Relaxed point defects in Ga2O3 (C2/m)

Each is one defect in a periodic cell, named by the atoms that it adds and removes. Nearby atoms may have rearranged, and its site needn't be the most stable one. Unless it was free, the lattice is the bulk crystal's, which may come from another functional.

One interstitial Na atom (Ga32NaO48, charge +1), loosely relaxed in r2SCAN:
81
Lattice="7.5162 1.5195 -5.6376 -6.1277 7.5977 -0.0024 4.7393 7.5977 5.6424" pbc="T T T"
O 3.428 6.088 -5.292
Ga 5.271 3.002 -4.607
Ga 5.277 6.095 -4.607
O 7.165 2.953 -4.365
O 1.089 7.548 -4.301
Ga 8.012 4.536 -4.111
Ga 2.111 6.055 -3.958
Ga 2.073 9.075 -3.999
O 4.917 1.476 -3.465
O 4.976 4.546 -3.46
O 4.916 7.617 -3.447
O 8.187 4.53 -2.251
Na 4.022 12.177 -2.341
O 2.608 3.052 -2.166
O 2.596 6.078 -2.191
O 8.686 7.526 -2.224
O 2.52 9.117 -2.221
Ga 5.431 4.523 -1.681
Ga -0.696 6.053 -1.693
Ga 5.348 7.577 -1.677
Ga -0.778 9.049 -1.691
Ga 5.648 10.549 -1.579
O 0.316 4.549 -1.395
O 0.285 7.573 -1.399
O 6.31 6.087 -1.304
O 6.488 8.995 -1.343
O 0.181 10.555 -1.322
O 6.476 12.175 -1.337
Ga 8.385 9.063 -1.065
Ga 2.205 1.541 -1.007
Ga 2.217 4.566 -1.014
Ga 8.195 6.095 -1.022
Ga 2.183 7.591 -1.045
Ga 2.069 10.58 -1.032
O 4.107 10.673 -0.467
O 4.118 13.622 -0.463
O -2.019 6.098 -0.367
O 10.222 9.078 -0.382
O 4.1 4.559 -0.334
O 4.062 7.625 -0.346
O -2.044 9.121 -0.32
O 2.037 9.119 0.342
O 2.045 12.154 0.316
O 2.038 3.048 0.449
O 2.051 6.066 0.368
O -4.068 7.635 0.379
O 8.182 7.561 0.352
O 8.16 10.618 0.35
Ga 3.927 9.12 1.018
Ga -2.083 10.654 0.988
Ga 3.952 12.146 0.985
Ga 3.926 15.158 1.022
Ga 3.951 6.094 1.057
Ga -2.186 7.617 1.064
O -0.351 4.604 1.294
O 5.859 6.113 1.414
O -0.279 7.601 1.371
O 5.837 9.143 1.362
O -0.22 10.663 1.39
O 5.85 12.14 1.379
Ga 0.695 6.074 1.646
Ga 6.851 7.635 1.675
Ga 0.721 9.116 1.662
Ga 6.86 10.638 1.705
Ga 0.748 12.197 1.668
O 3.547 10.642 2.149
O 3.558 7.615 2.204
O 3.569 13.639 2.167
O 3.71 4.579 2.259
O -2.414 9.136 2.263
O 1.164 9.094 3.443
O 1.195 12.185 3.447
O 1.244 15.255 3.436
Ga 4.026 10.662 3.922
Ga 4.045 7.669 3.965
Ga -1.871 12.283 4.053
O 5.054 9.173 4.24
O -0.996 13.818 4.3
Ga 0.862 10.64 4.59
Ga 0.894 13.734 4.59
O 2.716 10.63 5.262
